Relaxed structures: Pbcn Mo2C(010) on P-6m2 ZrTe(10-11)

4 cells of Mo2C(010) on 5 of ZrTe(10-11), with [001] along [10-1-2]; the film is strained by +0.2% and −2.5% in the plane and +1.3% along its normal. The learned potential PET-MAD placed the film on the substrate, for up to three pairs of terminations. DFT then relaxed up to 6 Å on each side of the interface, with the rest of the substrate held and the rest of the film rigid, and the same atoms of each slab alone.

The interface (32 C, 64 Mo, 25 Te and 25 Zr atoms), relaxed in r2SCAN+rVV10:
146
Lattice="0 10.149 0 -9.4635 -5.0745 0 0 0 38.4" pbc="T T F"
Te -7.573 -1.157 7.553
Te -3.788 -1.157 7.553
Te -5.681 3.917 7.553
Te -1.895 3.917 7.553
Te -0.002 8.992 7.553
Zr -7.571 1.85 8.303
Zr -3.785 1.85 8.303
Zr 0 1.85 8.303
Zr -5.678 6.924 8.303
Zr -1.893 6.924 8.303
Te -5.677 0.879 10.227
Te -1.892 0.879 10.227
Te -7.57 5.954 10.227
Te -3.785 5.954 10.227
Te 0.001 5.954 10.227
Zr -7.57 -1.317 10.539
Zr -3.784 -1.317 10.539
Zr -5.677 3.757 10.539
Zr -1.892 3.757 10.539
Zr 0.001 8.832 10.539
Te -5.678 -2.051 12.701
Te -7.571 3.023 12.701
Te -3.785 3.023 12.701
Te 0 3.023 12.701
Te -1.893 8.098 12.701
Zr -5.678 0.839 13.118
Zr -1.893 0.839 13.118
Zr -7.571 5.913 13.118
Zr -3.785 5.913 13.118
Zr 0 5.913 13.118
Te -7.583 0.091 15.153
Te -5.676 5.179 15.238
Te -1.889 5.201 15.188
Te -3.788 0.112 15.289
Te -0.023 0.108 15.27
Zr -5.677 -2.1 15.637
Zr -7.569 2.987 15.579
Zr -3.789 3.016 15.563
Zr -0.062 2.982 15.615
Zr -1.838 8.05 15.611
Te -7.647 -2.916 17.629
Te -5.675 2.295 17.634
Te -3.71 7.375 17.729
Te -2.051 2.427 17.767
Te -9.243 2.414 17.857
Zr -7.625 -0.132 18.033
Zr -1.571 5.309 18.116
Zr -5.649 5.232 18.296
Zr -0.431 0.195 18.475
Zr -4.382 -0.129 18.741
C -2.058 -0.366 19.939
C -6.49 -0.241 19.946
C -6.803 4.648 20.086
Mo -7.869 -3.792 20.173
Mo -5.674 -2.131 20.238
Mo -0.756 3.157 20.174
C -2.023 4.742 20.184
Mo -3.224 6.332 20.221
Mo -7.752 1.395 20.333
Mo -2.893 1.499 20.34
Mo -5.579 3.04 20.276
Mo -0.995 8.052 20.283
C -9.042 -2.85 21.642
Mo -3.163 -1.156 21.612
Mo -7.83 -1.132 21.559
Mo -5.495 0.524 21.647
Mo -0.808 0.529 21.639
C -9.112 2.239 21.663
C -4.304 2.224 21.697
Mo -7.871 3.913 21.725
Mo -5.563 5.541 21.708
Mo -0.826 5.58 21.743
C -4.383 7.295 21.669
Mo -3.114 3.929 21.776
Mo -7.87 -3.709 23.155
Mo -5.574 -1.986 23.152
C -9.038 -0.326 23.176
C -4.337 -0.329 23.196
Mo -3.123 1.34 23.201
Mo -7.869 1.365 23.161
Mo -5.545 3.056 23.206
Mo -0.8 3.065 23.151
C -9.106 4.768 23.197
C -4.37 4.764 23.227
Mo -3.152 6.453 23.171
Mo -0.834 8.157 23.174
C -6.724 -2.848 24.723
Mo -7.912 -1.173 24.72
Mo -3.181 -1.177 24.728
Mo -5.518 0.525 24.723
Mo -0.775 0.537 24.734
C -6.719 2.211 24.738
C -1.961 2.228 24.726
Mo -7.914 3.902 24.717
Mo -3.182 3.892 24.735
Mo -5.516 5.627 24.738
Mo -0.778 5.607 24.715
C -1.98 7.289 24.73
Mo -7.921 -3.709 26.227
Mo -5.507 -2.002 26.228
C -6.713 -0.318 26.236
C -1.982 -0.318 26.236
Mo -7.921 1.365 26.227
Mo -3.189 1.365 26.227
Mo -5.507 3.073 26.228
Mo -0.775 3.073 26.228
C -6.713 4.756 26.236
C -1.982 4.756 26.236
Mo -3.189 6.44 26.227
Mo -0.775 8.147 26.228
C -9.081 -2.856 27.764
Mo -7.881 -1.177 27.784
Mo -3.15 -1.177 27.784
Mo -5.548 0.54 27.786
Mo -0.816 0.539 27.786
C -9.081 2.218 27.764
C -4.349 2.218 27.764
Mo -7.881 3.897 27.784
Mo -3.15 3.897 27.784
Mo -5.548 5.614 27.786
Mo -0.816 5.614 27.786
C -4.349 7.293 27.764
Mo -7.857 -3.713 29.251
Mo -5.565 -2.005 29.258
C -9.079 -0.32 29.318
C -4.347 -0.32 29.318
Mo -7.857 1.361 29.251
Mo -3.125 1.361 29.251
Mo -5.565 3.07 29.258
Mo -0.834 3.07 29.258
C -9.079 4.755 29.318
C -4.347 4.755 29.318
Mo -3.125 6.436 29.251
Mo -0.834 8.144 29.258
Mo -7.71 -1.17 30.653
Mo -2.978 -1.17 30.653
Mo -5.724 0.527 30.652
Mo -0.992 0.527 30.652
Mo -7.71 3.905 30.653
Mo -2.978 3.905 30.653
Mo -5.724 5.602 30.652
Mo -0.992 5.602 30.652
C -6.718 -2.858 30.878
C -6.718 2.216 30.878
C -1.986 2.216 30.878
C -1.986 7.291 30.878

The strained slab of Pbcn Mo2C(010) alone (32 C and 64 Mo atoms), relaxed in r2SCAN+rVV10:
96
Lattice="0 10.149 0 -9.4635 -5.0745 0 0 0 24" pbc="T T F"
C -6.735 -0.293 6.564
C -2.004 -0.294 6.564
C -6.735 4.781 6.565
C -2.003 4.781 6.565
Mo -7.684 -3.663 6.764
Mo -5.783 -1.998 6.765
Mo -7.684 1.412 6.764
Mo -2.952 1.412 6.764
Mo -5.783 3.077 6.765
Mo -1.051 3.077 6.765
Mo -2.952 6.486 6.764
Mo -1.051 8.152 6.765
C -9.099 -2.83 8.085
C -9.099 2.244 8.085
C -4.367 2.244 8.085
C -4.368 7.319 8.085
Mo -7.867 -1.157 8.262
Mo -3.135 -1.157 8.262
Mo -5.6 0.571 8.261
Mo -0.868 0.571 8.26
Mo -7.867 3.918 8.262
Mo -3.135 3.918 8.262
Mo -5.6 5.645 8.261
Mo -0.868 5.645 8.261
Mo -7.882 -3.687 9.662
Mo -5.585 -1.973 9.663
C -9.1 -0.293 9.719
C -4.368 -0.293 9.719
Mo -7.882 1.387 9.662
Mo -3.15 1.387 9.662
Mo -5.585 3.101 9.663
Mo -0.853 3.101 9.663
C -9.1 4.782 9.719
C -4.368 4.782 9.719
Mo -3.15 6.462 9.662
Mo -0.853 8.176 9.663
C -6.733 -2.83 11.233
Mo -7.932 -1.153 11.236
Mo -3.2 -1.153 11.235
Mo -5.535 0.567 11.235
Mo -0.803 0.567 11.235
C -6.733 2.244 11.233
C -2.002 2.244 11.233
Mo -7.932 3.921 11.236
Mo -3.2 3.921 11.236
Mo -5.535 5.642 11.235
Mo -0.803 5.642 11.235
C -2.002 7.319 11.233
Mo -7.941 -3.684 12.745
Mo -5.527 -1.976 12.746
Mo -7.941 1.391 12.745
Mo -3.209 1.391 12.745
Mo -5.527 3.098 12.746
Mo -0.795 3.098 12.746
Mo -3.209 6.465 12.745
Mo -0.795 8.173 12.746
C -6.733 -0.293 12.754
C -2.002 -0.293 12.754
C -6.733 4.782 12.754
C -2.002 4.782 12.754
C -9.101 -2.831 14.281
Mo -7.901 -1.152 14.301
Mo -3.17 -1.152 14.301
Mo -5.568 0.565 14.304
Mo -0.836 0.565 14.304
C -9.101 2.244 14.281
C -4.369 2.244 14.281
Mo -7.901 3.923 14.301
Mo -3.17 3.923 14.301
Mo -5.568 5.64 14.304
Mo -0.836 5.64 14.304
C -4.369 7.318 14.281
Mo -7.877 -3.688 15.769
Mo -5.585 -1.979 15.776
C -9.099 -0.294 15.836
C -4.367 -0.294 15.836
Mo -7.877 1.387 15.769
Mo -3.145 1.387 15.769
Mo -5.585 3.095 15.776
Mo -0.853 3.095 15.776
C -9.099 4.78 15.836
C -4.367 4.78 15.836
Mo -3.145 6.461 15.769
Mo -0.853 8.17 15.776
Mo -7.729 -1.144 17.171
Mo -2.998 -1.144 17.171
Mo -5.744 0.553 17.17
Mo -1.012 0.553 17.17
Mo -7.729 3.93 17.171
Mo -2.998 3.93 17.171
Mo -5.744 5.627 17.17
Mo -1.012 5.627 17.17
C -6.738 -2.833 17.395
C -6.738 2.242 17.395
C -2.006 2.242 17.395
C -2.006 7.316 17.395

The interface (32 C, 64 Mo, 25 Te and 25 Zr atoms), relaxed in r2SCAN+rVV10:
146
Lattice="0 10.149 0 -9.4635 -5.0745 0 0 0 38.4" pbc="T T F"
Te -7.573 -1.157 7.542
Te -3.788 -1.157 7.542
Te -5.681 3.917 7.542
Te -1.895 3.917 7.542
Te -0.002 8.992 7.542
Zr -7.571 1.85 8.293
Zr -3.785 1.85 8.293
Zr 0 1.85 8.293
Zr -5.678 6.924 8.293
Zr -1.893 6.924 8.293
Te -5.677 0.879 10.216
Te -1.892 0.879 10.216
Te -7.57 5.954 10.216
Te -3.785 5.954 10.216
Te 0.001 5.954 10.216
Zr -7.57 -1.317 10.528
Zr -3.784 -1.317 10.528
Zr -5.677 3.757 10.528
Zr -1.892 3.757 10.528
Zr 0.001 8.832 10.528
Te -5.678 -2.051 12.69
Te -7.571 3.023 12.69
Te -3.785 3.023 12.69
Te 0 3.023 12.69
Te -1.893 8.098 12.69
Zr -5.678 0.839 13.107
Zr -1.893 0.839 13.107
Zr -7.571 5.913 13.107
Zr -3.785 5.913 13.107
Zr 0 5.913 13.107
Te -5.668 5.147 15.121
Te -7.58 0.098 15.212
Te -3.762 0.086 15.238
Te -1.897 5.193 15.177
Te -9.455 -4.976 15.26
Zr -5.682 -2.094 15.55
Zr -3.727 2.952 15.629
Zr -0.014 3.003 15.569
Zr -1.918 8.053 15.632
Zr -7.576 2.958 15.652
Te -7.544 -2.725 17.601
Te -5.588 2.095 17.669
Te -1.716 2.339 17.813
Te -4.008 7.373 17.777
Te -0.108 7.356 17.829
Zr -5.734 4.898 17.979
Zr -2.215 5.206 18.088
Zr -7.676 0.138 18.217
Zr -3.411 0.105 18.323
Zr -8.836 5.063 18.439
C -6.932 4.654 19.88
C -2.036 -0.547 19.952
C -6.735 -0.574 20.082
Mo -5.523 1.048 20.204
Mo -7.984 2.87 20.161
Mo -3.27 3.035 20.189
C -1.962 4.566 20.162
Mo -8.076 -2.119 20.288
Mo -0.933 1.171 20.253
Mo -0.701 6.136 20.31
Mo -3.268 8.002 20.329
Mo -5.456 6.203 20.368
Mo -5.549 3.758 21.486
Mo -8.004 5.399 21.532
Mo -0.813 8.821 21.52
C -6.835 -3.039 21.599
Mo -5.583 -1.368 21.639
Mo -7.965 0.329 21.624
Mo -3.313 0.333 21.574
C -6.731 2.032 21.557
C -2.135 2.047 21.614
C -1.986 7.11 21.614
Mo -0.828 3.695 21.682
Mo -3.222 5.423 21.651
Mo -7.927 2.885 23.119
C -9.148 4.571 23.101
C -4.453 4.563 23.131
Mo -7.909 -2.181 23.222
C -9.123 -0.499 23.192
C -4.403 -0.504 23.156
Mo -5.63 1.187 23.169
Mo -0.914 1.166 23.169
Mo -3.231 2.895 23.183
Mo -5.669 6.24 23.206
Mo -0.898 6.246 23.225
Mo -3.163 7.977 23.201
C -9.151 -3.054 24.648
C -9.13 2.054 24.648
C -4.416 7.105 24.642
Mo -5.614 -1.349 24.672
Mo -7.92 0.367 24.665
Mo -3.213 0.355 24.672
C -4.425 2.044 24.657
Mo -5.642 3.716 24.651
Mo -0.9 3.705 24.666
Mo -7.946 5.407 24.651
Mo -3.208 5.419 24.65
Mo -0.884 8.805 24.654
Mo -7.989 -2.189 26.2
C -6.782 -0.5 26.205
C -2.05 -0.5 26.205
Mo -5.572 1.187 26.199
Mo -0.84 1.187 26.199
Mo -7.989 2.886 26.2
Mo -3.258 2.886 26.2
C -6.782 4.574 26.205
C -2.05 4.574 26.205
Mo -5.572 6.261 26.199
Mo -0.84 6.261 26.199
Mo -3.258 7.96 26.2
C -6.782 -3.039 27.684
Mo -5.569 -1.342 27.692
Mo -7.994 0.338 27.691
Mo -3.262 0.338 27.691
C -6.782 2.035 27.684
C -2.05 2.035 27.684
Mo -5.569 3.732 27.692
Mo -0.838 3.732 27.692
Mo -7.994 5.413 27.691
Mo -3.262 5.413 27.691
C -2.05 7.11 27.684
Mo -0.838 8.807 27.692
Mo -7.891 -2.18 29.273
C -9.149 -0.504 29.298
C -4.417 -0.504 29.298
Mo -5.676 1.174 29.276
Mo -0.944 1.174 29.276
Mo -7.891 2.895 29.273
Mo -3.159 2.895 29.273
C -9.149 4.571 29.298
C -4.417 4.571 29.298
Mo -5.676 6.249 29.276
Mo -0.944 6.249 29.276
Mo -3.159 7.969 29.273
Mo -5.678 -1.523 30.515
Mo -7.89 0.515 30.518
Mo -3.158 0.515 30.518
Mo -5.678 3.551 30.515
Mo -0.947 3.551 30.515
Mo -7.89 5.589 30.518
Mo -3.158 5.59 30.518
Mo -0.947 8.626 30.515
C -9.144 -3.038 30.872
C -9.144 2.036 30.872
C -4.412 2.036 30.872
C -4.412 7.111 30.872

The strained slab of Pbcn Mo2C(010) alone (32 C and 64 Mo atoms), relaxed in r2SCAN+rVV10:
96
Lattice="0 10.149 0 -9.4635 -5.0745 0 0 0 24" pbc="T T F"
C -6.77 -0.497 6.605
C -2.039 -0.497 6.605
C -6.77 4.578 6.605
C -2.039 4.578 6.605
Mo -8.041 -2.022 6.927
Mo -5.5 1.028 6.928
Mo -0.769 1.028 6.927
Mo -8.04 3.053 6.927
Mo -3.309 3.053 6.927
Mo -5.5 6.102 6.928
Mo -0.768 6.102 6.928
Mo -3.309 8.127 6.928
C -6.771 -3.034 8.138
Mo -5.508 -1.363 8.142
Mo -8.033 0.369 8.142
Mo -3.302 0.369 8.142
C -6.77 2.04 8.138
C -2.039 2.04 8.138
Mo -5.507 3.712 8.142
Mo -0.775 3.712 8.142
Mo -8.034 5.443 8.142
Mo -3.302 5.443 8.142
C -2.039 7.115 8.138
Mo -0.776 8.786 8.142
C -9.136 -0.497 9.718
C -4.404 -0.497 9.719
C -9.136 4.578 9.718
C -4.404 4.578 9.719
Mo -7.896 -2.195 9.759
Mo -5.645 1.202 9.76
Mo -0.913 1.202 9.76
Mo -7.896 2.88 9.759
Mo -3.164 2.88 9.759
Mo -5.645 6.276 9.76
Mo -0.913 6.276 9.76
Mo -3.164 7.954 9.759
C -9.136 -3.034 11.219
Mo -5.606 -1.339 11.245
Mo -7.934 0.346 11.244
Mo -3.202 0.346 11.244
C -9.136 2.041 11.219
C -4.404 2.041 11.219
Mo -5.606 3.736 11.245
Mo -0.875 3.736 11.245
Mo -7.934 5.42 11.244
Mo -3.202 5.42 11.245
C -4.404 7.115 11.219
Mo -0.875 8.811 11.245
Mo -7.979 -2.185 12.776
C -6.771 -0.497 12.781
C -2.039 -0.496 12.781
Mo -5.561 1.191 12.775
Mo -0.83 1.191 12.775
Mo -7.979 2.89 12.776
Mo -3.247 2.89 12.776
C -6.771 4.578 12.781
C -2.039 4.578 12.781
Mo -5.561 6.265 12.775
Mo -0.83 6.265 12.775
Mo -3.247 7.964 12.776
C -6.771 -3.035 14.26
Mo -5.559 -1.338 14.269
Mo -7.983 0.342 14.267
Mo -3.251 0.342 14.267
C -6.771 2.039 14.26
C -2.039 2.039 14.26
Mo -5.559 3.736 14.269
Mo -0.827 3.736 14.269
Mo -7.983 5.417 14.267
Mo -3.251 5.417 14.267
C -2.039 7.114 14.26
Mo -0.827 8.811 14.269
Mo -7.88 -2.176 15.849
Mo -7.88 2.899 15.849
Mo -3.148 2.899 15.849
Mo -3.148 7.973 15.849
C -9.138 -0.5 15.874
C -4.406 -0.5 15.874
Mo -5.665 1.178 15.852
Mo -0.933 1.178 15.852
C -9.138 4.574 15.874
C -4.406 4.574 15.874
Mo -5.665 6.252 15.852
Mo -0.933 6.252 15.852
Mo -5.667 -1.52 17.091
Mo -7.879 0.519 17.095
Mo -3.147 0.519 17.095
Mo -5.667 3.555 17.091
Mo -0.936 3.555 17.091
Mo -7.879 5.593 17.095
Mo -3.147 5.593 17.095
Mo -0.936 8.629 17.091
C -9.133 -3.034 17.448
C -9.133 2.04 17.448
C -4.401 2.04 17.448
C -4.401 7.115 17.448
